Relaxed point defects in LuNbO4 (C2/c)

Each is one defect in a periodic cell, named by the atoms that it adds and removes. Nearby atoms may have rearranged, and its site needn't be the most stable one. Unless it was free, the lattice is the bulk crystal's, which may come from another functional.

Mo in place of one Nb atom (Lu10MoNb9O40, charge -1, atomic moments summing to 1.9 μB), loosely relaxed in r2SCAN:
60
Lattice="7.122 5.4167 3.7573 7.122 -5.4167 3.7573 3.2912 5.4167 -7.4855" pbc="T T T"
O 4.068 5.101 -6.406
O 5.735 3.111 -4.976
O 6.151 5.763 -4.825
Lu 7.782 4.041 -4.674
Nb 4.247 4.216 -4.689
O 2.791 3.102 -4.32
O 7.525 2.327 -3.121
O 11.029 7.759 -3.105
O 11.448 5.095 -2.928
Nb 6.06 1.2 -2.8
Lu 9.563 1.398 -2.797
Mo 9.564 6.536 -2.797
O 7.679 5.095 -2.666
O 4.587 2.31 -2.469
O 11.601 2.327 -2.471
O 8.098 7.759 -2.489
O 9.321 3.087 -1.242
O 6.25 0.338 -1.078
Lu 7.883 -1.434 -0.964
O 9.704 5.717 -1.021
Lu 4.358 4.027 -0.933
Lu 11.345 4.041 -0.919
Nb 14.881 4.215 -0.904
Nb 7.886 4.26 -0.926
O 2.465 0.338 -0.786
O 9.497 0.329 -0.799
O 5.969 5.758 -0.79
O 12.976 5.763 -0.768
O 6.416 3.116 -0.61
O 13.393 3.111 -0.619
O 4.127 2.31 0.605
O 11.143 2.316 0.634
O 4.553 -0.337 0.792
O 11.565 -0.344 0.801
O 8.02 5.067 0.836
O 15.059 5.101 0.813
Nb 2.653 1.2 0.936
Nb 9.687 1.173 0.939
Lu 6.184 1.385 0.943
Lu 13.233 1.414 0.95
Lu 9.651 6.801 0.949
O 7.815 -0.35 1.057
O 11.282 5.08 1.1
O 8.226 2.301 1.267
O 9.422 -2.301 2.502
O 5.925 3.103 2.452
O 12.942 3.105 2.502
O 9.867 0.342 2.683
Nb 7.952 -1.158 2.818
Nb 11.479 4.229 2.825
O 6.132 0.3 2.913
Lu 7.955 3.984 2.856
O 6.515 -2.33 3.132
O 10.017 3.105 3.147
O 14.732 2.301 4.384
Nb 13.271 1.173 4.712
Lu 9.725 1.413 4.701
O 11.394 -0.345 4.848
O 11.815 2.316 5.018
O 13.462 0.329 6.449

Mo in place of one Nb atom (Lu24MoNb23O96, charge +1), relaxed in r2SCAN:
144
Lattice="0.3238 -5.4167 11.237 -7.0141 10.8335 -0.0117 -7.0141 -10.8335 -0.0117" pbc="T T T"
O -6.491 -3.163 0.629
O -9.9 2.301 0.601
O -2.898 2.319 0.634
O -6.392 7.731 0.609
O -5.995 -5.749 0.771
O -9.468 -0.371 0.784
O -2.474 -0.34 0.781
O -5.967 5.074 0.784
Lu -7.865 -9.441 0.921
Mo -7.863 -4.243 0.921
Lu -11.39 -4.051 0.913
Lu -4.336 -4.052 0.936
Nb -11.368 1.179 0.916
Nb -4.362 1.182 0.931
Lu -7.866 1.375 0.928
Nb -7.863 6.61 0.926
O -9.739 -5.751 1.072
O -6.263 -0.369 1.066
O -13.254 -0.341 1.064
O -9.761 5.073 1.068
O -5.816 -8.514 1.221
O -9.236 -3.164 1.217
O -2.321 -3.102 1.25
O -5.83 2.302 1.249
O -11.572 -2.323 2.45
O -8.082 -7.71 2.468
O -4.616 -2.334 2.461
O -8.101 3.092 2.481
O -7.648 -5.017 2.566
O -7.675 5.751 2.65
O -11.172 0.339 2.65
O -4.176 0.325 2.661
Lu -6.033 -6.827 2.788
Nb -9.589 -6.639 2.789
Lu -9.558 -1.358 2.829
Lu -2.554 -1.392 2.802
Nb -13.055 -1.207 2.785
Nb -6.054 -1.179 2.816
Lu -6.07 4.02 2.804
Nb -9.561 4.221 2.8
O -7.953 -10.494 2.934
O -11.454 -5.093 2.93
O -4.446 -5.087 2.943
O -7.941 0.347 2.957
O -4.014 -7.745 3.118
O -7.526 -2.3 3.123
O -0.504 -2.321 3.115
O -4.035 3.077 3.12
O -6.291 -8.517 4.348
O -9.794 -3.097 4.334
O -2.787 -3.096 4.348
O -6.291 2.327 4.369
O -5.863 -11.179 4.523
O -2.36 -5.753 4.534
O -9.33 -5.749 4.48
O -5.857 -0.329 4.546
Nb -11.267 -4.218 4.649
Nb -7.758 -9.645 4.661
Nb -4.251 -4.221 4.666
Lu -7.752 -4.001 4.678
Nb -7.756 1.203 4.687
Lu -11.269 1.39 4.674
Lu -4.25 1.384 4.687
Lu -7.759 6.81 4.669
O -6.163 -5.749 4.789
O -9.657 -0.331 4.827
O -2.629 -0.339 4.829
O -6.144 5.086 4.816
O -9.221 -8.507 4.965
O -12.728 -3.088 4.965
O -5.711 -3.086 4.987
O -9.228 2.326 4.992
O -4.491 -7.729 6.231
O -7.989 -2.316 6.224
O -0.976 -2.316 6.237
O -4.479 3.102 6.23
O -7.56 -10.487 6.397
O -11.055 -5.077 6.366
O -4.069 -5.074 6.393
O -7.565 0.342 6.409
Lu -9.451 -6.8 6.52
Nb -5.954 -6.595 6.524
Nb -5.951 4.223 6.54
Lu -5.955 -12.22 6.552
Lu -2.445 -6.801 6.556
Lu -5.942 -1.381 6.554
Nb -9.456 -1.191 6.553
Nb -2.433 -1.18 6.564
O -7.838 -5.068 6.674
O -11.365 0.34 6.702
O -4.321 0.343 6.708
O -7.845 5.758 6.69
O -7.412 -7.73 6.854
O -10.926 -2.316 6.85
O -3.898 -2.31 6.871
O -7.417 3.098 6.865
O -9.688 -8.501 8.093
O -13.194 -3.092 8.1
O -6.18 -3.091 8.099
O -9.695 2.326 8.111
O -5.762 -5.75 8.261
O -9.265 -0.333 8.276
O -2.224 -0.329 8.301
O -5.748 5.079 8.265
Nb -4.143 -9.638 8.434
Lu -7.65 -9.418 8.397
Nb -7.65 -4.215 8.403
Nb -0.632 -4.226 8.43
Lu -11.151 -4.036 8.393
Lu -4.141 -4.024 8.415
Nb -4.134 1.199 8.431
Lu -7.647 1.394 8.425
O -9.541 -5.747 8.536
O -6.075 -11.169 8.599
O -2.534 -5.759 8.577
O -6.031 -0.334 8.571
O -9.114 -3.088 8.717
O -2.1 -3.101 8.747
O -5.602 2.323 8.747
O -5.612 -8.515 8.752
O -7.878 -7.718 9.959
O -11.369 -2.343 9.963
O -4.378 -2.326 9.981
O -7.886 3.097 9.983
O -7.467 -5.069 10.134
O -3.954 -10.511 10.154
O -0.435 -5.077 10.156
O -3.943 0.331 10.153
Nb -5.814 -12.057 10.29
Lu -5.848 -6.775 10.257
Nb -9.348 -6.595 10.268
Nb -2.35 -6.623 10.301
Lu -9.336 -1.398 10.288
Lu -2.358 -1.409 10.302
Nb -5.844 -1.195 10.291
Lu -5.834 4.025 10.293
O -11.224 -5.093 10.421
O -4.237 -5.077 10.436
O -7.731 0.334 10.441
O -7.759 -10.431 10.514
O -7.322 -13.124 10.612
O -10.786 -7.751 10.623
O -3.833 -7.74 10.636
O -7.305 -2.325 10.609

Mo in place of one Nb atom (Lu24MoNb23O96, atomic moments summing to 0.9 μB), loosely relaxed in r2SCAN:
144
Lattice="0.3238 -5.4167 11.237 -7.0141 10.8335 -0.0117 -7.0141 -10.8335 -0.0117" pbc="T T T"
O -6.429 -3.151 0.574
O -9.905 2.317 0.601
O -2.891 2.318 0.614
O -6.393 7.736 0.609
O -5.979 -5.756 0.785
O -9.473 -0.345 0.773
O -2.465 -0.339 0.786
O -5.967 5.075 0.781
Lu -7.865 -9.443 0.924
Mo -7.863 -4.276 0.923
Lu -11.356 -4.032 0.919
Lu -4.369 -4.031 0.928
Nb -11.37 1.191 0.92
Nb -4.358 1.191 0.928
Lu -7.865 1.391 0.925
Nb -7.863 6.617 0.924
O -9.749 -5.756 1.062
O -13.263 -0.337 1.062
O -6.255 -0.345 1.075
O -9.76 5.076 1.066
O -5.824 -8.514 1.243
O -2.319 -3.097 1.249
O -5.824 2.316 1.246
O -9.298 -3.151 1.274
O -8.092 -7.724 2.476
O -11.594 -2.32 2.468
O -4.603 -2.321 2.475
O -8.097 3.1 2.478
O -7.688 -5.042 2.632
O -11.174 0.337 2.643
O -4.164 0.336 2.657
O -7.671 5.756 2.65
Lu -6.052 -6.807 2.797
Nb -9.568 -6.611 2.79
Lu -9.55 -1.396 2.788
Lu -2.551 -1.393 2.801
Nb -13.064 -1.198 2.785
Nb -6.06 -1.181 2.813
Lu -6.058 4.03 2.799
Nb -9.562 4.226 2.792
O -7.952 -10.493 2.941
O -11.453 -5.081 2.936
O -4.448 -5.08 2.948
O -7.951 0.348 2.942
O -4.017 -7.735 3.118
O -7.518 -2.298 3.144
O -0.508 -2.317 3.124
O -4.017 3.096 3.118
O -6.289 -8.514 4.35
O -9.796 -3.093 4.353
O -2.785 -3.094 4.358
O -6.289 2.325 4.355
O -5.862 -11.172 4.524
O -2.357 -5.753 4.532
O -9.36 -5.749 4.512
O -5.856 -0.327 4.538
Nb -7.755 -9.64 4.668
Nb -11.263 -4.218 4.66
Nb -4.25 -4.221 4.674
Lu -7.755 -4.009 4.674
Nb -7.756 1.197 4.67
Lu -11.262 1.388 4.662
Lu -4.25 1.393 4.678
Lu -7.759 6.809 4.667
O -6.152 -5.75 4.812
O -9.649 -0.336 4.812
O -2.635 -0.337 4.824
O -6.144 5.083 4.818
O -9.221 -8.51 4.978
O -12.732 -3.094 4.977
O -5.711 -3.093 4.997
O -9.224 2.322 4.985
O -4.484 -7.732 6.226
O -7.987 -2.315 6.23
O -0.975 -2.317 6.237
O -4.481 3.102 6.228
O -7.561 -10.492 6.397
O -11.069 -5.076 6.385
O -4.057 -5.077 6.402
O -7.562 0.342 6.399
Lu -5.948 -12.22 6.544
Lu -9.454 -6.8 6.535
Nb -5.95 -6.605 6.543
Lu -5.946 -1.384 6.549
Nb -9.456 -1.19 6.538
Nb -5.949 4.226 6.544
Lu -2.442 -6.804 6.551
Nb -2.44 -1.189 6.554
O -7.842 -5.072 6.685
O -11.352 0.341 6.684
O -4.33 0.342 6.698
O -7.844 5.758 6.687
O -7.416 -7.733 6.852
O -10.924 -2.315 6.855
O -3.904 -2.315 6.871
O -7.415 3.1 6.862
O -9.691 -8.509 8.087
O -13.198 -3.094 8.092
O -6.18 -3.093 8.101
O -9.689 2.322 8.096
O -5.758 -5.755 8.271
O -9.263 -0.334 8.266
O -2.236 -0.335 8.285
O -5.754 5.08 8.273
Nb -4.142 -9.637 8.423
Lu -7.65 -9.426 8.41
Nb -7.648 -4.218 8.415
Nb -0.635 -4.225 8.427
Lu -11.156 -4.024 8.406
Lu -4.145 -4.029 8.423
Nb -4.138 1.197 8.424
Lu -7.648 1.393 8.418
O -9.547 -5.743 8.546
O -6.044 -11.167 8.57
O -2.529 -5.755 8.572
O -6.032 -0.334 8.566
O -5.608 -8.512 8.731
O -9.116 -3.093 8.73
O -2.102 -3.098 8.745
O -5.605 2.323 8.738
O -7.886 -7.714 9.939
O -11.387 -2.32 9.966
O -4.372 -2.319 9.979
O -7.881 3.101 9.972
O -3.951 -10.499 10.147
O -7.452 -5.068 10.143
O -3.941 0.336 10.148
O -0.439 -5.076 10.155
Nb -5.836 -12.027 10.292
Lu -5.854 -6.813 10.296
Nb -9.345 -6.598 10.271
Nb -2.341 -6.615 10.299
Lu -9.344 -1.386 10.285
Lu -2.335 -1.391 10.298
Nb -5.841 -1.191 10.293
Lu -5.837 4.025 10.295
O -11.239 -5.079 10.427
O -4.232 -5.08 10.441
O -7.733 0.34 10.435
O -7.718 -10.457 10.451
O -7.311 -13.141 10.608
O -10.8 -7.738 10.609
O -3.81 -7.737 10.616
O -7.306 -2.317 10.608
